Relaxed structures from a DFT study of the reaction Si3H8(g) → SiH(SiH3)2* + H* (dissociative adsorption) at two neighbouring rebonded atoms at a step's foot (bare Si and bare Si) on otherwise H-covered Si(001)-2×1 with rebonded SB steps

They can include metastable forms and reference structures, such as a clean host or a free molecule. Learned potentials proposed many of the starting structures, and made any amorphous part.

A slab (H98Si207), relaxed in r2SCAN+rVV10 with the first 128 atoms held:
305
Lattice="15.3748 0 0 0 30.7495 0 0 0 27.5" pbc="T T F"
H 1.922 0.789 6
H 5.766 0.789 6
H 9.609 0.789 6
H 13.453 0.789 6
H 1.922 3.055 6
H 5.766 3.055 6
H 9.609 3.055 6
H 13.453 3.055 6
H 1.922 4.633 6
H 5.766 4.633 6
H 9.609 4.633 6
H 13.453 4.633 6
H 1.922 6.899 6
H 5.766 6.899 6
H 9.609 6.899 6
H 13.453 6.899 6
H 1.922 8.476 6
H 5.766 8.476 6
H 9.609 8.476 6
H 13.453 8.476 6
H 1.922 10.742 6
H 5.766 10.742 6
H 9.609 10.742 6
H 13.453 10.742 6
H 1.922 12.32 6
H 5.766 12.32 6
H 9.609 12.32 6
H 13.453 12.32 6
H 1.922 14.586 6
H 5.766 14.586 6
H 9.609 14.586 6
H 13.453 14.586 6
H 1.922 16.164 6
H 5.766 16.164 6
H 9.609 16.164 6
H 13.453 16.164 6
H 1.922 18.43 6
H 5.766 18.43 6
H 9.609 18.43 6
H 13.453 18.43 6
H 1.922 20.007 6
H 5.766 20.007 6
H 9.609 20.007 6
H 13.453 20.007 6
H 1.922 22.273 6
H 5.766 22.273 6
H 9.609 22.273 6
H 13.453 22.273 6
H 1.922 23.851 6
H 5.766 23.851 6
H 9.609 23.851 6
H 13.453 23.851 6
H 1.922 26.117 6
H 5.766 26.117 6
H 9.609 26.117 6
H 13.453 26.117 6
H 1.922 27.695 6
H 5.766 27.695 6
H 9.609 27.695 6
H 13.453 27.695 6
H 1.922 29.961 6
H 5.766 29.961 6
H 9.609 29.961 6
H 13.453 29.961 6
Si 1.922 1.922 6.968
Si 5.766 1.922 6.968
Si 9.609 1.922 6.968
Si 13.453 1.922 6.968
Si 1.922 5.766 6.968
Si 5.766 5.766 6.968
Si 9.609 5.766 6.968
Si 13.453 5.766 6.968
Si 1.922 9.609 6.968
Si 5.766 9.609 6.968
Si 9.609 9.609 6.968
Si 13.453 9.609 6.968
Si 1.922 13.453 6.968
Si 5.766 13.453 6.968
Si 9.609 13.453 6.968
Si 13.453 13.453 6.968
Si 1.922 17.297 6.968
Si 5.766 17.297 6.968
Si 9.609 17.297 6.968
Si 13.453 17.297 6.968
Si 1.922 21.14 6.968
Si 5.766 21.14 6.968
Si 9.609 21.14 6.968
Si 13.453 21.14 6.968
Si 1.922 24.984 6.968
Si 5.766 24.984 6.968
Si 9.609 24.984 6.968
Si 13.453 24.984 6.968
Si 1.922 28.828 6.968
Si 5.766 28.828 6.968
Si 9.609 28.828 6.968
Si 13.453 28.828 6.968
Si 0 1.922 8.327
Si 3.844 1.922 8.327
Si 7.687 1.922 8.327
Si 11.531 1.922 8.327
Si 0 5.766 8.327
Si 3.844 5.766 8.327
Si 7.687 5.766 8.327
Si 11.531 5.766 8.327
Si 0 9.609 8.327
Si 3.844 9.609 8.327
Si 7.687 9.609 8.327
Si 11.531 9.609 8.327
Si 0 13.453 8.327
Si 3.844 13.453 8.327
Si 7.687 13.453 8.327
Si 11.531 13.453 8.327
Si 0 17.297 8.327
Si 3.844 17.297 8.327
Si 7.687 17.297 8.327
Si 11.531 17.297 8.327
Si 0 21.14 8.327
Si 3.844 21.14 8.327
Si 7.687 21.14 8.327
Si 11.531 21.14 8.327
Si 0 24.984 8.327
Si 3.844 24.984 8.327
Si 7.687 24.984 8.327
Si 11.531 24.984 8.327
Si 0 28.828 8.327
Si 3.844 28.828 8.327
Si 7.687 28.828 8.327
Si 11.531 28.828 8.327
Si 0.001 3.844 9.628
Si 3.843 3.843 9.63
Si 7.69 3.844 9.63
Si 11.533 3.843 9.629
Si 3.861 11.522 9.624
Si 7.671 11.529 9.612
Si 11.566 11.528 9.613
Si 15.341 11.524 9.624
Si 3.863 26.911 9.616
Si 7.668 26.911 9.615
Si 11.551 26.911 9.615
Si 15.355 26.91 9.615
Si 3.864 15.381 9.669
Si 7.663 15.381 9.667
Si 11.56 15.382 9.668
Si 15.347 15.38 9.668
Si 3.876 19.219 9.711
Si 7.654 19.219 9.71
Si 11.565 19.219 9.709
Si 15.343 19.219 9.709
Si 3.869 23.057 9.669
Si 7.663 23.057 9.668
Si 11.556 23.057 9.668
Si 15.35 23.057 9.668
Si 3.838 7.718 9.794
Si 7.69 7.715 9.791
Si 11.542 7.714 9.792
Si 15.36 7.722 9.804
Si 0 30.718 9.792
Si 3.846 30.719 9.794
Si 7.685 30.718 9.793
Si 11.534 30.718 9.793
Si 1.922 3.844 10.945
Si 5.766 3.839 10.942
Si 9.612 3.843 10.944
Si 13.455 3.843 10.943
Si 1.914 11.495 10.871
Si 9.618 11.522 10.85
Si 9.611 15.396 10.948
Si 1.922 26.939 10.869
Si 9.609 26.94 10.868
Si 5.778 11.579 10.969
Si 13.443 11.559 10.988
Si 1.918 15.379 10.954
Si 1.922 19.218 11.006
Si 9.61 19.225 11.002
Si 1.922 23.056 10.953
Si 9.61 23.059 10.952
Si 5.766 26.857 10.957
Si 13.453 26.856 10.957
Si 5.764 15.434 11.068
Si 13.452 15.42 11.077
Si 5.766 23.009 11.072
Si 13.453 23.009 11.072
Si 1.916 7.759 11.237
Si 5.766 7.761 11.236
Si 9.617 7.753 11.218
Si 5.766 19.22 11.174
Si 13.455 19.219 11.171
Si 1.922 30.678 11.234
Si 5.766 30.658 11.245
Si 9.608 30.675 11.23
Si 13.456 30.654 11.24
Si 13.442 7.802 11.271
Si 1.911 13.391 12.164
Si 9.637 13.412 12.153
Si 1.922 25.043 12.161
Si 9.61 25.045 12.161
Si 5.755 13.479 12.338
Si 13.438 13.463 12.345
Si 1.92 17.268 12.304
Si 9.613 17.281 12.301
Si 1.922 21.168 12.303
Si 9.61 21.172 12.303
Si 5.766 24.967 12.338
Si 13.453 24.966 12.337
Si 1.923 2.009 12.428
Si 5.767 2.002 12.427
Si 9.608 2.003 12.422
Si 13.459 1.996 12.417
Si 1.921 5.677 12.429
Si 5.766 5.676 12.427
Si 9.619 5.677 12.432
Si 13.455 5.686 12.421
Si 1.9 9.849 12.531
Si 9.724 9.85 12.471
Si 13.454 17.274 12.549
Si 1.922 28.588 12.525
Si 9.609 28.588 12.524
Si 5.739 9.848 12.575
Si 13.358 9.893 12.631
Si 5.765 17.274 12.557
Si 5.766 21.166 12.556
Si 13.454 21.165 12.554
Si 5.766 28.557 12.559
Si 13.454 28.557 12.558
Si 7.779 10.695 13.492
Si 7.761 13.193 13.538
Si -0.002 2.636 13.64
Si 3.846 2.636 13.641
Si 7.689 2.636 13.64
Si 11.537 2.616 13.629
Si 3.844 5.047 13.642
Si 7.691 5.048 13.638
Si 11.544 5.019 13.633
Si 15.371 5.047 13.64
Si 0.05 13.126 13.571
Si 3.774 13.14 13.57
Si 11.464 13.101 13.584
Si 0.063 25.303 13.567
Si 3.781 25.303 13.567
Si 7.75 25.304 13.567
Si 11.469 25.305 13.566
Si 3.799 10.644 13.745
Si 15.363 10.622 13.745
Si 0.024 27.801 13.736
Si 3.82 27.802 13.736
Si 7.711 27.802 13.736
Si 11.508 27.803 13.735
Si 0.113 17.181 13.802
Si 3.726 17.182 13.804
Si 7.807 17.193 13.801
Si 11.42 17.192 13.799
Si 0.115 21.256 13.803
Si 3.728 21.257 13.803
Si 7.804 21.261 13.803
Si 11.417 21.262 13.802
Si 11.432 10.574 13.99
H 10.007 7.577 14.573
Si 0.703 15.065 14.898
Si 3.124 15.072 14.904
Si 8.428 15.095 14.907
Si 10.849 15.073 14.879
Si 0.711 23.369 14.9
Si 3.132 23.37 14.9
Si 8.4 23.373 14.9
Si 10.821 23.373 14.9
H 3.846 2.111 15.039
H 7.69 2.114 15.039
H 11.536 2.093 15.028
H 15.372 2.108 15.037
H 11.561 5.503 15.046
H 3.848 5.574 15.039
H 7.683 5.576 15.036
H 15.372 5.571 15.039
Si 0.713 19.218 14.979
Si 3.128 19.22 14.98
Si 8.407 19.227 14.981
Si 10.821 19.225 14.978
H 8.208 10.231 15.076
H 0.039 28.293 15.145
H 3.804 28.293 15.146
H 7.727 28.294 15.146
H 11.492 28.295 15.145
H 3.799 10.15 15.154
H 0.053 10.151 15.162
Si 10.182 7.891 16.013
H 11.607 8.139 16.335
H 9.847 12.83 16.33
H 0.224 15.072 16.314
H 3.612 15.069 16.316
H 7.922 15.069 16.312
H 11.329 15.095 16.294
H 0.227 23.369 16.313
H 3.616 23.369 16.314
H 7.916 23.371 16.314
H 11.305 23.372 16.313
H 0.221 19.219 16.389
H 3.621 19.219 16.39
H 7.911 19.224 16.391
H 11.314 19.225 16.388
Si 8.973 9.827 16.452
H 9.667 6.737 16.801
H 7.682 9.575 17.159
Si 10.073 11.703 17.271
H 11.521 11.403 17.367
H 9.531 12.102 18.599

A slab (H98Si207), relaxed in r2SCAN+rVV10 with the first 128 atoms held:
305
Lattice="15.3748 0 0 0 30.7495 0 0 0 27.5" pbc="T T F"
H 1.922 0.789 6
H 5.766 0.789 6
H 9.609 0.789 6
H 13.453 0.789 6
H 1.922 3.055 6
H 5.766 3.055 6
H 9.609 3.055 6
H 13.453 3.055 6
H 1.922 4.633 6
H 5.766 4.633 6
H 9.609 4.633 6
H 13.453 4.633 6
H 1.922 6.899 6
H 5.766 6.899 6
H 9.609 6.899 6
H 13.453 6.899 6
H 1.922 8.476 6
H 5.766 8.476 6
H 9.609 8.476 6
H 13.453 8.476 6
H 1.922 10.742 6
H 5.766 10.742 6
H 9.609 10.742 6
H 13.453 10.742 6
H 1.922 12.32 6
H 5.766 12.32 6
H 9.609 12.32 6
H 13.453 12.32 6
H 1.922 14.586 6
H 5.766 14.586 6
H 9.609 14.586 6
H 13.453 14.586 6
H 1.922 16.164 6
H 5.766 16.164 6
H 9.609 16.164 6
H 13.453 16.164 6
H 1.922 18.43 6
H 5.766 18.43 6
H 9.609 18.43 6
H 13.453 18.43 6
H 1.922 20.007 6
H 5.766 20.007 6
H 9.609 20.007 6
H 13.453 20.007 6
H 1.922 22.273 6
H 5.766 22.273 6
H 9.609 22.273 6
H 13.453 22.273 6
H 1.922 23.851 6
H 5.766 23.851 6
H 9.609 23.851 6
H 13.453 23.851 6
H 1.922 26.117 6
H 5.766 26.117 6
H 9.609 26.117 6
H 13.453 26.117 6
H 1.922 27.695 6
H 5.766 27.695 6
H 9.609 27.695 6
H 13.453 27.695 6
H 1.922 29.961 6
H 5.766 29.961 6
H 9.609 29.961 6
H 13.453 29.961 6
Si 1.922 1.922 6.968
Si 5.766 1.922 6.968
Si 9.609 1.922 6.968
Si 13.453 1.922 6.968
Si 1.922 5.766 6.968
Si 5.766 5.766 6.968
Si 9.609 5.766 6.968
Si 13.453 5.766 6.968
Si 1.922 9.609 6.968
Si 5.766 9.609 6.968
Si 9.609 9.609 6.968
Si 13.453 9.609 6.968
Si 1.922 13.453 6.968
Si 5.766 13.453 6.968
Si 9.609 13.453 6.968
Si 13.453 13.453 6.968
Si 1.922 17.297 6.968
Si 5.766 17.297 6.968
Si 9.609 17.297 6.968
Si 13.453 17.297 6.968
Si 1.922 21.14 6.968
Si 5.766 21.14 6.968
Si 9.609 21.14 6.968
Si 13.453 21.14 6.968
Si 1.922 24.984 6.968
Si 5.766 24.984 6.968
Si 9.609 24.984 6.968
Si 13.453 24.984 6.968
Si 1.922 28.828 6.968
Si 5.766 28.828 6.968
Si 9.609 28.828 6.968
Si 13.453 28.828 6.968
Si 0 1.922 8.327
Si 3.844 1.922 8.327
Si 7.687 1.922 8.327
Si 11.531 1.922 8.327
Si 0 5.766 8.327
Si 3.844 5.766 8.327
Si 7.687 5.766 8.327
Si 11.531 5.766 8.327
Si 0 9.609 8.327
Si 3.844 9.609 8.327
Si 7.687 9.609 8.327
Si 11.531 9.609 8.327
Si 0 13.453 8.327
Si 3.844 13.453 8.327
Si 7.687 13.453 8.327
Si 11.531 13.453 8.327
Si 0 17.297 8.327
Si 3.844 17.297 8.327
Si 7.687 17.297 8.327
Si 11.531 17.297 8.327
Si 0 21.14 8.327
Si 3.844 21.14 8.327
Si 7.687 21.14 8.327
Si 11.531 21.14 8.327
Si 0 24.984 8.327
Si 3.844 24.984 8.327
Si 7.687 24.984 8.327
Si 11.531 24.984 8.327
Si 0 28.828 8.327
Si 3.844 28.828 8.327
Si 7.687 28.828 8.327
Si 11.531 28.828 8.327
Si 0.002 3.844 9.631
Si 3.846 3.844 9.629
Si 7.687 3.844 9.63
Si 11.531 3.844 9.631
Si 3.875 11.526 9.621
Si 7.648 11.53 9.609
Si 11.542 11.529 9.611
Si 15.361 11.523 9.619
Si 3.863 26.91 9.615
Si 7.668 26.911 9.615
Si 11.551 26.91 9.616
Si 15.355 26.91 9.616
Si 3.874 15.379 9.669
Si 7.659 15.38 9.669
Si 11.552 15.38 9.669
Si 15.354 15.38 9.67
Si 3.877 19.218 9.71
Si 7.653 19.218 9.71
Si 11.563 19.218 9.711
Si 15.342 19.218 9.711
Si 3.868 23.056 9.668
Si 7.662 23.056 9.668
Si 11.556 23.056 9.669
Si 15.35 23.056 9.669
Si 0.007 7.716 9.791
Si 3.857 7.721 9.801
Si 7.675 7.714 9.792
Si 11.526 7.717 9.791
Si -0.001 30.719 9.794
Si 3.847 30.719 9.794
Si 7.685 30.719 9.794
Si 11.533 30.719 9.794
Si 9.594 11.511 10.848
Si 1.924 3.843 10.944
Si 5.767 3.848 10.947
Si 9.609 3.847 10.946
Si 13.454 3.841 10.946
Si 1.93 11.494 10.87
Si 1.922 26.939 10.869
Si 9.609 26.94 10.869
Si 5.77 11.56 10.982
Si 13.444 11.581 10.956
Si 1.926 15.378 10.953
Si 9.606 15.383 10.953
Si 1.922 19.217 11.006
Si 9.608 19.219 11.006
Si 1.922 23.055 10.953
Si 9.609 23.056 10.953
Si 5.765 26.857 10.958
Si 13.453 26.856 10.958
Si 5.767 15.413 11.081
Si 13.452 15.432 11.068
Si 5.765 23.008 11.073
Si 13.453 23.008 11.073
Si 1.927 7.759 11.235
Si 9.601 7.767 11.222
Si 13.454 7.757 11.229
Si 5.765 19.215 11.174
Si 13.452 19.217 11.174
Si 1.923 30.678 11.234
Si 5.766 30.66 11.246
Si 9.609 30.679 11.234
Si 13.453 30.656 11.244
Si 5.771 7.807 11.266
Si 1.936 13.39 12.163
Si 9.57 13.395 12.159
Si 1.922 25.042 12.161
Si 9.609 25.043 12.161
Si 13.466 13.473 12.336
Si 1.924 17.266 12.304
Si 9.602 17.27 12.305
Si 1.922 21.166 12.304
Si 9.608 21.168 12.304
Si 5.765 24.966 12.337
Si 13.453 24.966 12.338
Si 1.926 2.008 12.427
Si 5.768 2.005 12.426
Si 9.607 2.011 12.428
Si 13.455 2 12.426
Si 1.927 5.678 12.427
Si 5.768 5.695 12.421
Si 9.605 5.688 12.426
Si 13.458 5.679 12.434
Si 5.789 13.455 12.351
Si 1.942 9.847 12.529
Si 13.483 9.845 12.55
Si 9.449 9.858 12.485
Si 1.922 28.587 12.525
Si 9.609 28.588 12.526
Si 5.862 9.894 12.613
Si 5.767 17.267 12.552
Si 13.453 17.271 12.559
Si 5.765 21.162 12.554
Si 13.453 21.163 12.557
Si 5.766 28.558 12.559
Si 13.453 28.556 12.56
Si 11.44 10.687 13.439
Si 11.458 13.192 13.535
Si 0.002 2.631 13.64
Si 3.848 2.64 13.642
Si 7.686 2.643 13.643
Si 11.533 2.634 13.639
Si 0.007 5.041 13.643
Si 11.528 5.045 13.634
Si 3.852 5.051 13.64
Si 7.684 5.055 13.642
Si 0.072 13.139 13.567
Si 3.796 13.12 13.569
Si 7.753 13.058 13.603
Si 0.063 25.302 13.567
Si 3.781 25.302 13.567
Si 7.749 25.303 13.567
Si 11.468 25.303 13.567
Si 0.039 10.645 13.737
Si 3.858 10.615 13.736
Si 0.024 27.801 13.736
Si 3.82 27.801 13.736
Si 7.711 27.802 13.736
Si 11.507 27.801 13.736
Si 0.118 17.18 13.804
Si 3.731 17.177 13.803
Si 7.798 17.174 13.807
Si 11.411 17.186 13.801
Si 0.116 21.255 13.804
Si 3.729 21.254 13.803
Si 7.801 21.255 13.804
Si 11.414 21.256 13.803
Si 7.737 10.509 14.062
H 10.157 8.06 14.852
Si 8.369 15.042 14.882
Si 0.721 15.07 14.903
Si 3.142 15.059 14.897
Si 10.787 15.085 14.909
Si 0.712 23.368 14.9
Si 3.133 23.368 14.9
Si 8.398 23.369 14.9
Si 10.818 23.369 14.9
H 0.001 2.107 15.039
H 3.845 2.113 15.039
H 7.689 2.115 15.041
H 11.532 2.116 15.04
H 0.01 5.559 15.045
H 3.845 5.575 15.039
H 7.692 5.583 15.04
H 11.529 5.56 15.04
Si 0.716 19.218 14.98
Si 3.131 19.215 14.979
Si 8.397 19.215 14.979
Si 10.811 19.221 14.982
H 0.029 10.149 15.146
H 11.287 10.226 15.096
H 0.04 28.293 15.146
H 3.804 28.293 15.146
H 7.727 28.293 15.146
H 11.492 28.293 15.146
H 3.8 10.142 15.152
H 13.672 7.711 15.253
Si 10.818 8.915 15.868
H 0.232 15.065 16.315
H 3.618 15.068 16.313
H 7.911 15.067 16.306
H 11.299 15.056 16.312
H 0.228 23.369 16.314
H 3.616 23.368 16.313
H 7.914 23.37 16.313
H 11.303 23.369 16.314
H 0.222 19.217 16.39
H 3.623 19.218 16.39
H 7.907 19.221 16.39
H 11.307 19.219 16.391
Si 12.91 8.059 16.479
H 12.716 6.848 17.315
H 13.643 9.09 17.255
H 9.222 11.222 17.332
H 8.086 9.047 17.425
Si 9.378 9.762 17.518
H 10.006 9.514 18.846

A slab (H98Si207), relaxed in r2SCAN+rVV10 with the first 128 atoms held:
305
Lattice="15.3748 0 0 0 30.7495 0 0 0 27.5" pbc="T T F"
H 1.922 0.789 6
H 5.766 0.789 6
H 9.609 0.789 6
H 13.453 0.789 6
H 1.922 3.055 6
H 5.766 3.055 6
H 9.609 3.055 6
H 13.453 3.055 6
H 1.922 4.633 6
H 5.766 4.633 6
H 9.609 4.633 6
H 13.453 4.633 6
H 1.922 6.899 6
H 5.766 6.899 6
H 9.609 6.899 6
H 13.453 6.899 6
H 1.922 8.476 6
H 5.766 8.476 6
H 9.609 8.476 6
H 13.453 8.476 6
H 1.922 10.742 6
H 5.766 10.742 6
H 9.609 10.742 6
H 13.453 10.742 6
H 1.922 12.32 6
H 5.766 12.32 6
H 9.609 12.32 6
H 13.453 12.32 6
H 1.922 14.586 6
H 5.766 14.586 6
H 9.609 14.586 6
H 13.453 14.586 6
H 1.922 16.164 6
H 5.766 16.164 6
H 9.609 16.164 6
H 13.453 16.164 6
H 1.922 18.43 6
H 5.766 18.43 6
H 9.609 18.43 6
H 13.453 18.43 6
H 1.922 20.007 6
H 5.766 20.007 6
H 9.609 20.007 6
H 13.453 20.007 6
H 1.922 22.273 6
H 5.766 22.273 6
H 9.609 22.273 6
H 13.453 22.273 6
H 1.922 23.851 6
H 5.766 23.851 6
H 9.609 23.851 6
H 13.453 23.851 6
H 1.922 26.117 6
H 5.766 26.117 6
H 9.609 26.117 6
H 13.453 26.117 6
H 1.922 27.695 6
H 5.766 27.695 6
H 9.609 27.695 6
H 13.453 27.695 6
H 1.922 29.961 6
H 5.766 29.961 6
H 9.609 29.961 6
H 13.453 29.961 6
Si 1.922 1.922 6.968
Si 5.766 1.922 6.968
Si 9.609 1.922 6.968
Si 13.453 1.922 6.968
Si 1.922 5.766 6.968
Si 5.766 5.766 6.968
Si 9.609 5.766 6.968
Si 13.453 5.766 6.968
Si 1.922 9.609 6.968
Si 5.766 9.609 6.968
Si 9.609 9.609 6.968
Si 13.453 9.609 6.968
Si 1.922 13.453 6.968
Si 5.766 13.453 6.968
Si 9.609 13.453 6.968
Si 13.453 13.453 6.968
Si 1.922 17.297 6.968
Si 5.766 17.297 6.968
Si 9.609 17.297 6.968
Si 13.453 17.297 6.968
Si 1.922 21.14 6.968
Si 5.766 21.14 6.968
Si 9.609 21.14 6.968
Si 13.453 21.14 6.968
Si 1.922 24.984 6.968
Si 5.766 24.984 6.968
Si 9.609 24.984 6.968
Si 13.453 24.984 6.968
Si 1.922 28.828 6.968
Si 5.766 28.828 6.968
Si 9.609 28.828 6.968
Si 13.453 28.828 6.968
Si 0 1.922 8.327
Si 3.844 1.922 8.327
Si 7.687 1.922 8.327
Si 11.531 1.922 8.327
Si 0 5.766 8.327
Si 3.844 5.766 8.327
Si 7.687 5.766 8.327
Si 11.531 5.766 8.327
Si 0 9.609 8.327
Si 3.844 9.609 8.327
Si 7.687 9.609 8.327
Si 11.531 9.609 8.327
Si 0 13.453 8.327
Si 3.844 13.453 8.327
Si 7.687 13.453 8.327
Si 11.531 13.453 8.327
Si 0 17.297 8.327
Si 3.844 17.297 8.327
Si 7.687 17.297 8.327
Si 11.531 17.297 8.327
Si 0 21.14 8.327
Si 3.844 21.14 8.327
Si 7.687 21.14 8.327
Si 11.531 21.14 8.327
Si 0 24.984 8.327
Si 3.844 24.984 8.327
Si 7.687 24.984 8.327
Si 11.531 24.984 8.327
Si 0 28.828 8.327
Si 3.844 28.828 8.327
Si 7.687 28.828 8.327
Si 11.531 28.828 8.327
Si 0.001 3.844 9.63
Si 3.845 3.844 9.629
Si 7.686 3.844 9.629
Si 11.529 3.844 9.63
Si 3.876 11.526 9.621
Si 7.652 11.527 9.613
Si 11.54 11.528 9.613
Si 15.362 11.523 9.619
Si 3.863 26.91 9.616
Si 7.668 26.911 9.615
Si 11.551 26.911 9.616
Si 15.355 26.911 9.616
Si 3.875 15.379 9.67
Si 7.657 15.382 9.667
Si 11.554 15.38 9.667
Si 15.358 15.382 9.667
Si 3.878 19.218 9.71
Si 7.654 19.218 9.711
Si 11.563 19.218 9.712
Si 15.343 19.218 9.711
Si 3.869 23.056 9.669
Si 7.663 23.056 9.669
Si 11.556 23.056 9.669
Si 15.35 23.056 9.669
Si 0.005 7.717 9.792
Si 3.855 7.72 9.8
Si 7.675 7.715 9.792
Si 11.525 7.718 9.792
Si 3.846 30.719 9.794
Si 7.685 30.719 9.794
Si 11.533 30.719 9.795
Si 15.373 30.719 9.795
Si 1.923 3.844 10.944
Si 5.766 3.847 10.946
Si 9.607 3.847 10.945
Si 13.453 3.84 10.943
Si 1.93 11.495 10.871
Si 9.596 11.506 10.861
Si 9.605 15.386 10.947
Si 1.922 26.939 10.869
Si 9.609 26.94 10.869
Si 5.771 11.559 10.982
Si 13.444 11.585 10.954
Si 1.928 15.378 10.954
Si 1.923 19.217 11.006
Si 9.609 19.218 11.007
Si 1.922 23.055 10.953
Si 9.609 23.056 10.953
Si 5.766 26.857 10.958
Si 13.453 26.857 10.958
Si 5.768 15.412 11.082
Si 13.458 15.439 11.061
Si 5.766 23.008 11.073
Si 13.453 23.009 11.073
Si 1.926 7.759 11.234
Si 9.6 7.763 11.224
Si 13.452 7.759 11.23
Si 5.766 19.214 11.174
Si 13.453 19.219 11.174
Si 1.922 30.679 11.234
Si 5.766 30.66 11.246
Si 9.609 30.68 11.235
Si 13.452 30.659 11.245
Si 5.769 7.804 11.263
Si 1.937 13.391 12.164
Si 9.57 13.402 12.153
Si 1.922 25.043 12.161
Si 9.609 25.043 12.161
Si 13.474 13.483 12.324
Si 1.926 17.267 12.304
Si 9.605 17.268 12.305
Si 1.923 21.167 12.304
Si 9.609 21.168 12.304
Si 5.766 24.966 12.337
Si 13.453 24.966 12.338
Si 1.923 2.01 12.429
Si 5.766 2.005 12.426
Si 9.607 2.012 12.429
Si 13.452 2.003 12.428
Si 1.924 5.678 12.428
Si 5.766 5.694 12.42
Si 9.604 5.686 12.426
Si 13.454 5.678 12.428
Si 5.791 13.455 12.353
Si 1.939 9.848 12.529
Si 9.449 9.847 12.507
Si 1.922 28.588 12.525
Si 9.609 28.589 12.526
Si 5.854 9.889 12.609
Si 13.485 9.851 12.554
Si 5.769 17.266 12.554
Si 13.456 17.273 12.557
Si 5.766 21.162 12.555
Si 13.453 21.165 12.557
Si 5.766 28.558 12.559
Si 13.453 28.557 12.56
Si 11.441 10.712 13.433
Si 11.467 13.196 13.51
Si -0.001 2.637 13.642
Si 3.846 2.641 13.641
Si 7.685 2.643 13.642
Si 11.531 2.641 13.641
Si 0.002 5.048 13.641
Si 3.85 5.052 13.639
Si 7.681 5.054 13.64
Si 11.527 5.053 13.638
Si 0.072 13.142 13.567
Si 3.796 13.12 13.57
Si 7.756 13.059 13.603
Si 0.063 25.303 13.567
Si 3.782 25.303 13.567
Si 7.75 25.303 13.567
Si 11.469 25.303 13.567
Si 0.04 10.649 13.74
Si 3.854 10.615 13.736
Si 0.024 27.801 13.736
Si 3.82 27.801 13.736
Si 7.711 27.802 13.736
Si 11.507 27.802 13.737
Si 0.119 17.181 13.804
Si 3.732 17.177 13.804
Si 7.802 17.172 13.808
Si 11.415 17.183 13.802
Si 0.117 21.256 13.804
Si 3.73 21.255 13.803
Si 7.803 21.254 13.804
Si 11.415 21.256 13.803
Si 7.725 10.511 14.06
Si 8.377 15.04 14.883
Si 0.72 15.071 14.904
Si 3.142 15.059 14.898
Si 10.797 15.075 14.902
Si 0.713 23.369 14.9
Si 3.133 23.369 14.9
Si 8.398 23.368 14.9
Si 10.819 23.369 14.901
H -0.001 2.113 15.04
H 3.845 2.114 15.039
H 7.687 2.115 15.04
H 11.531 2.119 15.041
H 3.845 5.576 15.038
H 7.685 5.582 15.038
H 11.532 5.581 15.036
H 15.373 5.575 15.039
H 11.258 10.109 15.04
Si 0.718 19.219 14.981
Si 3.132 19.216 14.979
Si 8.399 19.214 14.979
Si 10.814 19.219 14.981
H 0.028 10.15 15.148
H 0.04 28.293 15.146
H 3.805 28.293 15.146
H 7.727 28.293 15.146
H 11.492 28.293 15.146
H 3.797 10.141 15.152
H 9.85 11.885 15.99
H 9.309 7.872 16.187
H 11.311 15.03 16.306
H 0.23 15.064 16.316
H 3.618 15.068 16.314
H 7.922 15.069 16.308
H 0.229 23.369 16.314
H 3.617 23.369 16.313
H 7.915 23.369 16.314
H 11.303 23.369 16.314
Si 10.665 10.711 16.388
H 13.391 12.295 16.439
H 0.224 19.217 16.391
H 3.624 19.218 16.39
H 7.91 19.219 16.391
H 11.309 19.218 16.391
Si 9.405 8.921 17.228
Si 12.672 11.401 17.384
H 8.073 9.445 17.604
H 13.509 10.218 17.695
H 10.092 8.355 18.421
H 12.36 12.138 18.633
